Relaxed structures from a DFT study of interstitial H in amorphous Ga-Zn oxide (Ga:Zn = 1:5)

They can include metastable forms and reference structures, such as a clean host or a free molecule. Learned potentials proposed many of the starting structures, and made any amorphous part.

A periodic cell (Ga12HO78Zn60, charge +1), relaxed in r2SCAN:
151
Lattice="12.428 0 0 0 12.428 0 0 0 12.428" pbc="T T T"
Zn 2.894 1.69 0.018
O 5.864 7.652 0.169
O 3.126 3.601 0.291
Zn 4.865 9.3 0.258
O 0.13 8.135 0.436
O 9.779 3.437 0.64
Zn 5.875 5.628 0.553
O 0.65 11.574 0.571
O 6.196 3.583 0.688
Zn 2.686 11.445 0.799
Zn 6.559 12.166 0.803
Zn 7.591 7.781 1.036
O 8.659 11.749 1.119
Zn 7.998 2.764 1.199
Zn 9.471 5.369 1.246
Zn 1.895 4.7 1.317
O 0.001 4.949 1.339
Zn 0.176 9.849 1.347
Ga 9.225 10.057 1.403
O 7.715 5.941 1.615
O 2.521 0.785 1.715
O 2.273 6.913 1.663
O 3.839 10.125 1.67
Zn 0.616 0.516 2.046
Zn 4.634 3.551 1.955
Zn 11.211 3.563 1.984
Zn 0.258 6.851 1.951
O 10.854 10.084 2.178
O 5.13 5.388 2.441
O 8.032 9.131 2.435
Zn 2.746 8.707 2.504
O 6.314 12.319 2.704
O 12.2 2.16 2.761
Zn 8.329 0.15 2.933
O 8.093 2.127 3.002
Zn 3.468 6.09 3.07
O 1.098 9.523 3.109
O 2.491 4.365 3.172
O 10.04 4.639 3.196
Zn 4.932 10.999 3.152
Zn 6.851 5.52 3.408
Zn 3.314 1.071 3.496
O 11.701 7.066 3.517
O 4.705 2.513 3.618
Ga 11.107 10.928 3.777
O 0.116 12.114 3.792
Zn 6.38 1.62 3.949
Zn 0.965 3.309 3.884
O 3.598 7.768 3.979
Zn 11.183 1.196 4.129
Ga 7.664 8.969 4.167
O 3.549 11.769 4.237
O 9.755 12.141 4.159
Zn 8.903 3.368 4.318
Zn 1.778 11.036 4.284
Ga 11.041 5.64 4.418
O 6.952 7.246 4.397
O 6.053 9.901 4.436
Zn 0.107 8.457 4.566
O 2.147 2.045 4.802
Zn 3.506 3.588 4.777
O 7.398 4.41 4.933
Zn 5.264 8.082 4.865
O 12.337 4.421 5.137
O 11.309 9.851 5.214
O 7.194 0.657 5.449
O 10.163 2.198 5.404
Zn 6.455 11.39 5.589
Zn 2.68 8.108 5.685
O 8.616 8.912 5.723
Zn 8.307 6.837 5.838
O 1.927 9.874 5.837
O 10.089 6.202 5.865
O 0.964 7.31 5.945
Zn 9.036 0.643 6.138
O 2.972 4.59 6.295
Zn 1.223 5.391 6.361
Zn 11.539 3.145 6.451
Ga 9.993 9.851 6.486
Zn 2 1.407 6.556
O 4.374 7.904 6.593
Zn 6.968 4.359 6.806
O 7.158 6.39 7.308
O 5.954 10.818 7.324
O 9.165 11.323 7.286
O 1.105 12.254 7.275
Ga 1.912 10.65 7.436
Zn 5.087 6.403 7.492
O 0.625 2.501 7.74
Zn 10.618 5.908 7.695
Zn 0.315 7.797 7.709
O 7.728 2.796 7.752
O 3.535 1.528 7.871
Zn 3.635 3.664 7.87
O 10.669 4.005 7.929
O 11.07 9.108 7.871
Zn 4.967 9.262 7.87
O 5.323 4.581 7.975
Zn 4.584 12.266 8.013
O 0.202 5.878 8.086
Zn 12.138 0.824 8.194
O 10.196 1.269 8.157
O 3.513 10.615 8.405
Ga 9.383 2.899 8.545
Zn 7.431 10.992 8.589
O 1.215 9.382 8.771
Zn 6.551 1.833 8.857
Zn 0.282 4.112 9.02
O 9.424 6.672 9.016
Ga 7.393 7.204 8.98
O 5.468 7.752 9.043
Zn 9.88 12.058 9.09
O 6.011 0.075 9.333
Zn 9.776 8.514 9.348
O 7.891 9.024 9.318
Ga 11.999 10.024 9.322
Zn 2.26 1.857 9.361
O 2.481 3.81 9.511
O 11.836 11.813 9.583
Zn 5.933 4.702 9.89
Zn 2.827 9.758 10.056
O 5.637 2.854 10.174
O 9.111 3.443 10.299
O 8.546 11.499 10.285
O 7.243 5.994 10.402
Zn 9.111 5.437 10.556
O 11.07 9.178 10.587
O 11.995 3.673 10.781
Zn 4.941 7.344 10.835
Zn 5.061 11.971 10.929
O 1.754 1.019 10.959
H 2.576 12.15 10.969
Ga 2.971 4.631 11.096
Zn 7.77 9.875 11.138
O 4.599 5.468 11.205
O 3.143 11.338 11.226
Zn 0.013 0.178 11.403
Ga 10.48 2.86 11.408
O 3.395 8.525 11.37
O 1.587 5.783 11.479
O 10.731 1.063 11.607
Zn 9.014 0.226 11.813
Ga 5.945 2.271 11.839
Zn 12.161 5.285 11.817
O 10.323 6.092 12.016
Zn 10.778 7.992 12.044
O 6.136 10.652 11.967
Zn 1.964 7.53 12.199
O 4.748 0.944 12.28
O 7.484 1.336 12.307
O 8.954 8.875 12.41

A periodic cell (Ga12HO78Zn60, charge +1), relaxed in HSE06:
151
Lattice="12.428 0 0 0 12.428 0 0 0 12.428" pbc="T T T"
Zn 2.894 1.698 0.013
O 5.863 7.66 0.169
Zn 4.861 9.308 0.248
O 3.115 3.608 0.283
O 0.127 8.141 0.442
O 9.783 3.437 0.637
Zn 5.879 5.636 0.56
O 0.649 11.57 0.573
O 6.2 3.583 0.699
Zn 2.687 11.451 0.797
Zn 6.573 12.165 0.803
Zn 7.588 7.789 1.036
O 8.667 11.747 1.12
Zn 8.004 2.758 1.2
Zn 9.473 5.369 1.245
Zn 1.9 4.704 1.323
O 0.006 4.949 1.339
Zn 0.167 9.852 1.36
Ga 9.224 10.058 1.411
O 7.722 5.951 1.614
O 2.517 0.79 1.707
O 2.274 6.912 1.659
O 3.834 10.121 1.665
Zn 0.26 6.851 1.949
Zn 0.62 0.515 2.047
Zn 4.65 3.553 1.97
Zn 11.214 3.564 1.978
O 10.847 10.086 2.187
O 5.132 5.39 2.442
O 8.037 9.132 2.438
Zn 2.746 8.705 2.509
O 6.316 12.312 2.7
O 12.199 2.162 2.761
Zn 8.331 0.152 2.932
O 8.091 2.125 3.004
Zn 3.471 6.095 3.06
O 1.098 9.514 3.114
Zn 4.929 10.997 3.15
O 2.49 4.372 3.178
O 10.047 4.635 3.193
Zn 6.854 5.532 3.408
Zn 3.304 1.071 3.496
O 11.709 7.052 3.522
O 4.704 2.505 3.621
Ga 11.111 10.927 3.78
O 0.115 12.108 3.784
Zn 6.376 1.604 3.943
Zn 0.966 3.309 3.886
O 3.603 7.768 3.976
Zn 11.178 1.19 4.115
Ga 7.665 8.964 4.164
O 3.543 11.768 4.223
O 9.761 12.137 4.151
Zn 8.9 3.37 4.317
Zn 1.775 11.027 4.293
Ga 11.038 5.634 4.417
O 6.952 7.252 4.4
O 6.064 9.902 4.432
Zn 0.099 8.448 4.57
O 2.138 2.041 4.806
Zn 3.493 3.578 4.776
O 7.403 4.419 4.936
Zn 5.264 8.096 4.862
O 12.333 4.419 5.138
O 11.309 9.853 5.212
O 7.195 0.643 5.441
O 10.17 2.193 5.398
Zn 6.457 11.378 5.606
Zn 2.69 8.115 5.679
O 8.629 8.914 5.707
Zn 8.303 6.841 5.841
O 1.939 9.876 5.848
O 10.081 6.189 5.857
O 0.977 7.317 5.952
Zn 9.034 0.642 6.126
O 2.965 4.583 6.295
Zn 1.219 5.395 6.356
Zn 11.532 3.147 6.452
Ga 9.996 9.85 6.481
Zn 2 1.409 6.567
O 4.382 7.903 6.59
Zn 6.973 4.357 6.811
O 7.162 6.394 7.316
O 5.95 10.813 7.334
O 9.169 11.317 7.28
O 1.1 12.246 7.267
Ga 1.908 10.651 7.441
Zn 5.103 6.414 7.502
Zn 10.611 5.897 7.687
Zn 0.335 7.794 7.716
O 0.621 2.49 7.755
O 7.732 2.796 7.76
O 3.532 1.528 7.873
Zn 3.631 3.676 7.874
O 10.669 3.997 7.932
O 11.068 9.108 7.864
Zn 4.957 9.258 7.87
O 5.324 4.584 7.973
Zn 4.575 12.261 8.025
O 0.193 5.88 8.082
Zn 12.131 0.809 8.185
O 10.194 1.265 8.153
O 3.505 10.61 8.406
Ga 9.386 2.891 8.545
Zn 7.431 10.985 8.59
O 1.208 9.388 8.773
Zn 6.547 1.843 8.869
Zn 0.267 4.113 9.018
O 9.418 6.663 9.008
Ga 7.391 7.202 8.989
O 5.47 7.754 9.049
Zn 9.881 12.053 9.081
O 6.004 0.081 9.328
Zn 9.774 8.501 9.327
O 7.892 9.019 9.324
Ga 11.989 10.014 9.316
Zn 2.246 1.875 9.357
O 2.487 3.818 9.515
O 11.83 11.797 9.58
Zn 5.921 4.711 9.889
Zn 2.816 9.772 10.064
O 5.661 2.862 10.192
O 9.123 3.438 10.293
O 8.547 11.506 10.281
O 7.244 5.993 10.401
Zn 9.11 5.435 10.551
O 11.072 9.148 10.568
O 11.988 3.677 10.783
Zn 4.929 7.343 10.839
Zn 5.072 11.983 10.937
O 1.756 1.017 10.953
H 2.58 12.158 10.971
Ga 2.964 4.638 11.098
Zn 7.782 9.882 11.14
O 4.591 5.471 11.204
O 3.146 11.351 11.224
Zn 0.017 0.174 11.4
Ga 10.481 2.859 11.408
O 3.386 8.53 11.368
O 1.583 5.789 11.466
O 10.734 1.066 11.603
Zn 9.019 0.226 11.814
Zn 12.162 5.28 11.822
Ga 5.95 2.277 11.852
O 10.322 6.093 12.015
Zn 10.778 7.992 12.044
O 6.14 10.657 11.967
Zn 1.955 7.526 12.196
O 4.75 0.957 12.277
O 7.486 1.335 12.312
O 8.959 8.886 12.418

A periodic cell (Ga12O78Zn60), relaxed in r2SCAN:
150
Lattice="12.428 0 0 0 12.428 0 0 0 12.428" pbc="T T T"
Zn 2.918 1.64 0.065
Zn 4.782 9.353 0.145
O 5.83 7.675 0.182
O 3.181 3.588 0.361
O 0.159 8.115 0.422
O 9.797 3.466 0.618
Zn 5.877 5.655 0.579
O 0.62 11.573 0.581
O 6.242 3.602 0.689
Zn 2.67 11.449 0.675
Zn 6.554 12.176 0.748
Zn 7.551 7.825 1.037
O 8.683 11.747 1.077
Zn 8.036 2.765 1.181
O 0.012 4.916 1.318
Zn 9.461 5.383 1.253
Zn 0.208 9.831 1.337
Zn 1.894 4.636 1.361
Ga 9.237 10.057 1.387
O 7.715 5.981 1.63
O 2.295 6.882 1.646
O 3.812 10.105 1.657
O 2.53 0.737 1.754
Zn 4.668 3.54 1.937
Zn 0.289 6.823 1.928
Zn 0.621 0.503 2.042
Zn 11.205 3.555 1.989
O 10.871 10.044 2.152
O 8.053 9.148 2.445
O 5.136 5.376 2.473
Zn 2.754 8.685 2.483
O 6.309 12.306 2.652
O 12.205 2.152 2.769
Zn 8.322 0.136 2.871
O 8.092 2.114 2.985
Zn 3.461 6.073 3.08
O 1.105 9.504 3.119
Zn 4.911 10.986 3.074
O 2.436 4.383 3.236
O 10.035 4.638 3.213
Zn 6.875 5.528 3.424
Zn 3.301 1.045 3.53
O 11.749 7.043 3.494
O 4.685 2.51 3.602
Ga 11.12 10.884 3.75
O 0.117 12.087 3.791
Zn 6.352 1.588 3.881
Zn 0.933 3.29 3.945
O 3.566 7.752 3.994
Zn 11.208 1.151 4.127
O 9.736 12.081 4.098
Ga 7.655 8.997 4.174
Zn 8.907 3.333 4.331
Zn 1.813 11.013 4.267
O 3.593 11.747 4.271
Ga 11.026 5.667 4.429
O 6.972 7.259 4.411
O 6.011 9.881 4.389
Zn 0.112 8.425 4.581
O 2.145 2.028 4.841
Zn 3.494 3.581 4.778
Zn 5.253 8.062 4.834
O 7.441 4.423 4.943
O 12.281 4.416 5.151
O 11.299 9.821 5.198
O 7.123 0.612 5.382
O 10.13 2.093 5.377
Zn 6.33 11.372 5.553
Zn 2.68 8.131 5.713
O 10.186 6.46 5.842
O 8.564 8.997 5.756
Zn 8.342 6.881 5.852
O 1.886 9.889 5.855
Zn 8.979 0.531 5.955
O 0.978 7.296 5.984
O 2.946 4.556 6.319
Zn 1.183 5.356 6.36
Zn 11.422 3.143 6.482
Ga 10 9.874 6.486
Zn 1.975 1.502 6.64
O 4.393 7.902 6.585
Zn 7.04 4.337 6.826
O 7.201 6.381 7.307
O 5.978 10.81 7.328
O 9.234 11.41 7.253
O 1.152 12.32 7.383
O 10.117 4.108 7.483
Zn 5.133 6.409 7.479
Ga 1.898 10.674 7.454
O 0.537 2.63 7.655
Zn 10.597 5.92 7.688
Zn 0.291 7.78 7.73
O 7.619 2.697 7.765
O 3.574 1.527 7.94
Zn 3.659 3.679 7.892
O 11.068 9.147 7.884
Zn 4.974 9.251 7.884
O 5.347 4.591 7.976
Zn 4.586 12.211 8.031
O 0.156 5.823 8.097
Zn 12.224 0.935 8.34
O 10.321 1.416 8.393
O 3.519 10.584 8.376
Ga 9.281 2.926 8.534
Zn 7.434 11.023 8.607
O 1.208 9.383 8.772
Zn 6.445 1.797 8.88
O 9.445 6.716 9.041
Ga 7.424 7.212 8.978
O 5.501 7.741 9.034
Zn 0.553 4.11 9.079
Zn 9.915 12.124 9.059
O 7.897 9.045 9.307
Ga 12.016 10.053 9.344
O 5.982 0.037 9.378
Zn 9.783 8.563 9.364
Zn 2.554 1.703 9.556
O 2.547 3.761 9.55
O 11.865 11.835 9.622
Zn 5.959 4.695 9.893
Zn 2.806 9.826 10.104
O 5.563 2.857 10.197
O 8.586 11.507 10.247
O 9.071 3.494 10.289
O 7.253 6.003 10.399
O 11.888 3.781 10.649
Zn 9.133 5.471 10.569
O 11.09 9.193 10.604
Zn 4.965 7.325 10.826
Zn 4.973 11.945 10.945
O 1.625 1.321 11.083
Zn 7.78 9.894 11.131
Ga 3.019 4.595 11.152
O 4.634 5.449 11.233
O 3.382 8.436 11.301
O 3.24 11.241 11.285
Zn 0.064 0.209 11.416
Ga 10.466 2.872 11.354
O 1.598 5.723 11.454
O 10.755 1.099 11.645
Zn 9.049 0.233 11.78
Ga 5.965 2.283 11.849
Zn 12.157 5.278 11.811
O 10.328 6.114 12.041
O 6.174 10.645 11.963
Zn 10.79 8.004 12.054
Zn 1.98 7.478 12.173
O 4.792 0.957 12.329
O 7.52 1.354 12.274
O 8.953 8.873 12.402

A periodic cell (Ga12O78Zn60), relaxed in HSE06:
150
Lattice="12.428 0 0 0 12.428 0 0 0 12.428" pbc="T T T"
Zn 2.916 1.65 0.064
Zn 4.776 9.365 0.137
O 5.831 7.685 0.178
O 3.173 3.596 0.355
O 0.154 8.121 0.428
O 9.799 3.465 0.615
Zn 5.882 5.663 0.583
O 0.619 11.568 0.581
O 6.244 3.602 0.697
Zn 2.67 11.449 0.677
Zn 6.563 12.178 0.752
Zn 7.548 7.832 1.036
O 8.692 11.746 1.083
Zn 8.039 2.761 1.181
Zn 9.462 5.384 1.249
O 0.013 4.919 1.321
Zn 1.899 4.656 1.359
Zn 0.196 9.835 1.35
Ga 9.235 10.058 1.396
O 7.721 5.99 1.629
O 2.291 6.881 1.647
O 2.526 0.741 1.747
O 3.811 10.097 1.66
Zn 4.674 3.546 1.946
Zn 0.284 6.826 1.929
Zn 0.624 0.502 2.042
Zn 11.207 3.557 1.984
O 10.862 10.045 2.164
O 8.054 9.149 2.448
O 5.138 5.38 2.471
Zn 2.753 8.684 2.492
O 6.31 12.299 2.653
O 12.202 2.154 2.766
Zn 8.322 0.137 2.874
O 8.092 2.111 2.983
Zn 3.465 6.079 3.072
O 1.103 9.496 3.123
Zn 4.908 10.983 3.078
O 2.442 4.386 3.232
O 10.039 4.635 3.21
Zn 6.876 5.538 3.425
Zn 3.295 1.046 3.526
O 11.748 7.035 3.499
O 4.686 2.503 3.602
Ga 11.123 10.886 3.754
O 0.115 12.083 3.784
Zn 6.352 1.577 3.879
Zn 0.937 3.292 3.937
O 3.574 7.751 3.993
Zn 11.2 1.148 4.11
O 9.744 12.081 4.095
Ga 7.654 8.992 4.169
Zn 8.903 3.334 4.326
Zn 1.807 11.007 4.276
O 3.584 11.748 4.259
Ga 11.023 5.661 4.426
O 6.97 7.265 4.415
O 6.024 9.885 4.391
Zn 0.102 8.419 4.585
O 2.138 2.026 4.84
Zn 3.483 3.57 4.773
Zn 5.254 8.079 4.838
O 7.431 4.417 4.94
O 12.282 4.417 5.145
O 11.301 9.827 5.199
O 7.131 0.603 5.377
O 10.138 2.094 5.371
Zn 6.343 11.363 5.57
Zn 2.687 8.136 5.706
O 8.578 8.999 5.739
O 10.172 6.434 5.836
Zn 8.338 6.896 5.86
O 1.899 9.891 5.865
Zn 8.985 0.536 5.952
O 0.988 7.304 5.987
O 2.939 4.549 6.314
Zn 1.181 5.363 6.352
Zn 11.426 3.145 6.477
Ga 10.003 9.876 6.481
Zn 1.971 1.502 6.643
O 4.397 7.903 6.583
Zn 7.035 4.335 6.825
O 9.232 11.402 7.247
O 7.204 6.386 7.316
O 5.971 10.807 7.336
O 1.145 12.312 7.373
O 10.149 4.095 7.511
Zn 5.148 6.422 7.49
Ga 1.893 10.674 7.459
O 0.536 2.619 7.664
Zn 10.594 5.914 7.682
Zn 0.322 7.777 7.741
O 7.623 2.705 7.776
O 3.569 1.529 7.935
Zn 3.653 3.693 7.89
O 11.064 9.149 7.877
Zn 4.963 9.249 7.883
O 5.344 4.596 7.974
Zn 4.576 12.207 8.041
O 0.158 5.83 8.096
Zn 12.209 0.92 8.32
O 10.309 1.4 8.376
O 3.508 10.583 8.379
Ga 9.287 2.917 8.533
Zn 7.429 11.019 8.611
O 1.201 9.388 8.773
Zn 6.443 1.809 8.892
O 9.439 6.71 9.033
Ga 7.422 7.211 8.987
O 5.503 7.744 9.04
Zn 0.54 4.112 9.078
Zn 9.915 12.112 9.053
Zn 9.78 8.552 9.342
O 7.896 9.041 9.315
Ga 12.005 10.042 9.336
O 5.974 0.044 9.37
Zn 2.542 1.733 9.548
O 2.547 3.774 9.552
O 11.859 11.819 9.615
Zn 5.949 4.702 9.891
Zn 2.806 9.831 10.111
O 5.581 2.864 10.212
O 8.584 11.513 10.245
O 9.087 3.487 10.283
O 7.255 6 10.397
Zn 9.134 5.466 10.559
O 11.091 9.164 10.583
O 11.893 3.775 10.659
Zn 4.953 7.324 10.831
Zn 4.989 11.953 10.958
O 1.636 1.301 11.075
Zn 7.791 9.899 11.135
Ga 3.016 4.601 11.153
O 4.628 5.45 11.23
O 3.371 8.432 11.299
O 3.264 11.225 11.299
Zn 0.065 0.206 11.412
Ga 10.468 2.87 11.355
O 1.596 5.722 11.456
O 10.754 1.101 11.637
Zn 9.049 0.233 11.785
Zn 12.155 5.27 11.817
Ga 5.968 2.288 11.861
O 10.327 6.114 12.037
O 6.183 10.649 11.97
Zn 10.789 8.004 12.052
Zn 1.968 7.475 12.173
O 4.793 0.97 12.327
O 7.518 1.353 12.279
O 8.96 8.883 12.411

A periodic cell (Ga12HO78Zn60, charge +1), relaxed in r2SCAN:
151
Lattice="12.428 0 0 0 12.428 0 0 0 12.428" pbc="T T T"
Zn 2.89 1.696 0.036
O 5.873 7.638 0.171
O 3.116 3.611 0.305
Zn 4.871 9.291 0.251
O 0.133 8.152 0.447
O 9.78 3.436 0.643
Zn 5.871 5.62 0.567
O 0.666 11.594 0.592
O 6.192 3.574 0.702
Zn 2.705 11.457 0.805
Zn 6.605 12.112 0.803
Zn 7.6 7.774 1.04
Zn 8 2.722 1.208
Zn 9.459 5.362 1.222
O 8.669 11.768 1.158
Zn 1.887 4.707 1.331
O 12.422 4.973 1.341
Zn 0.18 9.87 1.362
Ga 9.215 10.075 1.424
O 7.715 5.932 1.638
O 2.56 0.79 1.75
O 2.271 6.909 1.665
O 3.83 10.104 1.657
Zn 4.639 3.542 1.974
Zn 11.221 3.573 1.974
Zn 0.254 6.872 1.961
Zn 0.656 0.528 2.08
O 10.853 10.076 2.189
O 5.129 5.386 2.455
Zn 2.745 8.7 2.506
O 8.055 9.097 2.452
O 6.286 12.229 2.666
O 12.2 2.17 2.766
O 8.13 2.153 3.019
Zn 8.16 0.161 3.085
Zn 3.463 6.086 3.075
O 1.111 9.534 3.117
Zn 4.923 10.965 3.138
O 2.482 4.368 3.184
O 10.06 4.664 3.202
Zn 6.847 5.493 3.423
Zn 3.423 1.061 3.525
O 11.723 7.087 3.546
O 4.734 2.558 3.673
Ga 11.082 10.944 3.776
O 0.105 12.119 3.799
Zn 0.976 3.285 3.897
O 3.609 7.764 3.98
Zn 11.152 1.197 4.106
Ga 7.666 8.955 4.179
O 9.729 12.153 4.171
Zn 6.534 2.151 4.266
Zn 9.002 3.392 4.302
Zn 1.779 11.055 4.29
O 3.566 11.748 4.262
Ga 11.074 5.651 4.428
O 6.986 7.199 4.433
O 6.062 9.877 4.456
Zn 0.129 8.491 4.586
O 2.176 2.032 4.804
Zn 3.494 3.607 4.796
O 7.227 4.119 4.877
Zn 5.281 8.055 4.863
O 12.358 4.423 5.145
O 11.308 9.872 5.216
O 7.227 0.705 5.414
O 10.187 2.213 5.419
Zn 6.397 11.464 5.521
Zn 2.692 8.117 5.683
O 8.636 8.92 5.733
O 1.914 9.873 5.838
O 10.06 6.116 5.871
Zn 8.354 6.923 5.909
O 0.974 7.317 5.959
Zn 9.055 0.654 6.169
O 2.98 4.605 6.319
Zn 1.233 5.4 6.373
Zn 11.571 3.144 6.464
Ga 10.008 9.876 6.498
Zn 2.014 1.401 6.558
O 4.386 7.902 6.592
Zn 6.97 4.354 6.815
O 7.166 6.354 7.296
O 5.96 10.853 7.278
O 9.169 11.333 7.302
O 1.123 12.252 7.288
Ga 1.926 10.646 7.44
Zn 5.073 6.397 7.5
O 0.642 2.495 7.748
O 7.744 2.79 7.748
Zn 10.641 5.896 7.704
Zn 0.339 7.801 7.727
Zn 4.998 9.278 7.842
O 3.546 1.529 7.882
Zn 3.638 3.658 7.886
O 10.698 3.996 7.948
O 11.082 9.114 7.872
O 5.325 4.581 7.985
Zn 4.596 12.268 8.009
O 0.211 5.882 8.099
Zn 12.153 0.82 8.204
O 10.205 1.264 8.154
O 3.532 10.607 8.4
Ga 9.399 2.898 8.548
Zn 7.438 11.004 8.567
O 1.226 9.383 8.778
Zn 6.577 1.825 8.873
Zn 0.304 4.108 9.037
O 9.423 6.672 8.996
Ga 7.395 7.199 8.972
O 5.482 7.756 9.029
Zn 9.891 12.071 9.121
O 6.028 0.064 9.328
Zn 9.783 8.513 9.341
O 7.898 9.023 9.293
Ga 12.009 10.025 9.329
Zn 2.274 1.848 9.375
O 2.483 3.807 9.524
O 11.848 11.812 9.593
Zn 5.941 4.698 9.901
Zn 2.846 9.756 10.056
O 5.665 2.851 10.179
O 9.116 3.448 10.297
O 8.554 11.499 10.296
O 7.249 5.997 10.396
Zn 9.119 5.442 10.546
O 11.078 9.163 10.583
O 11.999 3.679 10.795
Zn 4.957 7.339 10.829
Zn 5.073 11.971 10.931
O 1.753 1.023 10.973
H 2.581 12.143 10.975
Ga 2.968 4.637 11.109
Zn 7.784 9.868 11.124
O 4.603 5.465 11.208
O 3.147 11.332 11.227
Zn 0.019 0.184 11.421
Ga 10.481 2.861 11.41
O 3.406 8.513 11.364
O 1.585 5.797 11.467
O 10.729 1.063 11.588
Zn 9.027 0.208 11.847
Zn 12.162 5.301 11.816
Ga 5.942 2.262 11.85
O 6.141 10.63 11.941
O 10.32 6.103 12.009
Zn 10.776 8.01 12.065
O 4.723 0.953 12.25
Zn 1.965 7.537 12.202
O 7.48 1.323 12.304
O 8.954 8.886 12.422

A periodic cell (Ga12HO78Zn60, charge +1), relaxed in HSE06:
151
Lattice="12.428 0 0 0 12.428 0 0 0 12.428" pbc="T T T"
Zn 2.889 1.704 0.028
O 8.958 8.896 0.001
O 5.872 7.645 0.171
Zn 4.867 9.298 0.241
O 3.103 3.619 0.295
O 0.129 8.157 0.453
O 9.784 3.436 0.64
Zn 5.875 5.628 0.572
O 0.665 11.589 0.593
O 6.197 3.574 0.711
Zn 2.705 11.463 0.803
Zn 6.623 12.106 0.805
Zn 7.596 7.781 1.04
Zn 8.007 2.716 1.207
Zn 9.461 5.362 1.222
O 8.679 11.764 1.155
Zn 1.891 4.71 1.338
O 12.427 4.972 1.34
Zn 0.17 9.872 1.375
Ga 9.214 10.075 1.432
O 7.722 5.94 1.637
O 2.557 0.795 1.742
O 2.271 6.909 1.661
O 3.824 10.099 1.652
Zn 4.659 3.542 1.989
Zn 11.224 3.573 1.969
Zn 0.256 6.871 1.96
Zn 0.659 0.528 2.079
O 10.846 10.077 2.198
O 5.131 5.387 2.456
Zn 2.745 8.698 2.511
O 8.061 9.096 2.457
O 6.292 12.211 2.661
O 12.199 2.171 2.765
O 8.129 2.156 3.021
Zn 8.157 0.168 3.09
Zn 3.465 6.091 3.064
O 1.111 9.525 3.122
Zn 4.92 10.962 3.133
O 2.478 4.375 3.19
O 10.066 4.659 3.201
Zn 6.85 5.504 3.423
Zn 3.413 1.062 3.525
O 11.729 7.072 3.551
O 4.733 2.553 3.679
Ga 11.087 10.943 3.779
O 0.104 12.113 3.791
Zn 0.975 3.285 3.899
O 3.614 7.763 3.978
Zn 11.149 1.189 4.091
Ga 7.666 8.949 4.176
O 3.562 11.747 4.249
O 9.735 12.148 4.166
Zn 6.537 2.158 4.274
Zn 9.003 3.391 4.303
Zn 1.777 11.045 4.299
Ga 11.071 5.645 4.428
O 6.986 7.204 4.437
O 6.072 9.877 4.453
Zn 0.121 8.482 4.588
O 2.167 2.029 4.809
Zn 3.48 3.598 4.794
O 7.23 4.119 4.88
Zn 5.28 8.068 4.861
O 12.353 4.421 5.147
O 11.309 9.874 5.215
O 7.23 0.695 5.403
O 10.197 2.206 5.412
Zn 6.393 11.457 5.533
Zn 2.702 8.122 5.678
O 8.649 8.922 5.718
O 1.928 9.874 5.849
O 10.05 6.103 5.863
Zn 8.353 6.934 5.915
O 0.987 7.324 5.964
Zn 9.057 0.648 6.152
O 2.973 4.6 6.319
Zn 1.229 5.405 6.367
Zn 11.566 3.144 6.466
Ga 10.012 9.876 6.493
Zn 2.015 1.403 6.57
O 4.394 7.903 6.589
Zn 6.974 4.353 6.824
O 7.171 6.357 7.303
O 5.956 10.852 7.285
O 9.174 11.327 7.296
O 1.118 12.245 7.279
Ga 1.922 10.646 7.444
Zn 5.089 6.409 7.511
Zn 10.632 5.883 7.696
Zn 0.358 7.798 7.733
O 0.639 2.484 7.763
O 7.748 2.791 7.759
Zn 4.988 9.277 7.842
O 3.543 1.531 7.883
Zn 3.634 3.671 7.889
O 11.08 9.114 7.866
O 10.697 3.987 7.95
O 5.325 4.585 7.983
Zn 4.587 12.264 8.022
O 10.204 1.26 8.149
O 0.2 5.884 8.093
Zn 12.147 0.804 8.195
O 3.524 10.603 8.402
Ga 9.402 2.889 8.547
Zn 7.437 11 8.565
O 1.219 9.389 8.78
Zn 6.573 1.835 8.887
Zn 0.29 4.11 9.035
O 9.416 6.664 8.988
Ga 7.394 7.197 8.98
O 5.485 7.758 9.036
Zn 9.893 12.064 9.11
O 6.022 0.07 9.324
Zn 9.782 8.5 9.321
O 7.899 9.018 9.299
Ga 11.999 10.014 9.324
Zn 2.26 1.867 9.371
O 2.487 3.816 9.527
O 11.842 11.796 9.589
Zn 5.927 4.705 9.902
Zn 2.835 9.77 10.064
O 5.687 2.859 10.198
O 9.13 3.442 10.291
O 8.554 11.506 10.289
O 7.25 5.995 10.395
Zn 9.118 5.439 10.541
O 11.079 9.135 10.564
O 11.992 3.684 10.796
Zn 4.944 7.339 10.832
Zn 5.083 11.983 10.941
O 1.755 1.021 10.966
H 2.587 12.152 10.976
Ga 2.96 4.645 11.11
Zn 7.795 9.875 11.124
O 4.593 5.468 11.206
O 3.149 11.345 11.225
Zn 0.023 0.18 11.418
Ga 10.484 2.86 11.41
O 3.398 8.518 11.361
O 1.579 5.804 11.452
O 10.734 1.067 11.587
Zn 9.032 0.209 11.847
Zn 12.162 5.297 11.821
Ga 5.948 2.266 11.864
O 6.143 10.634 11.94
O 10.318 6.105 12.009
Zn 10.775 8.011 12.064
O 4.724 0.966 12.247
Zn 1.956 7.534 12.199
O 7.482 1.321 12.309
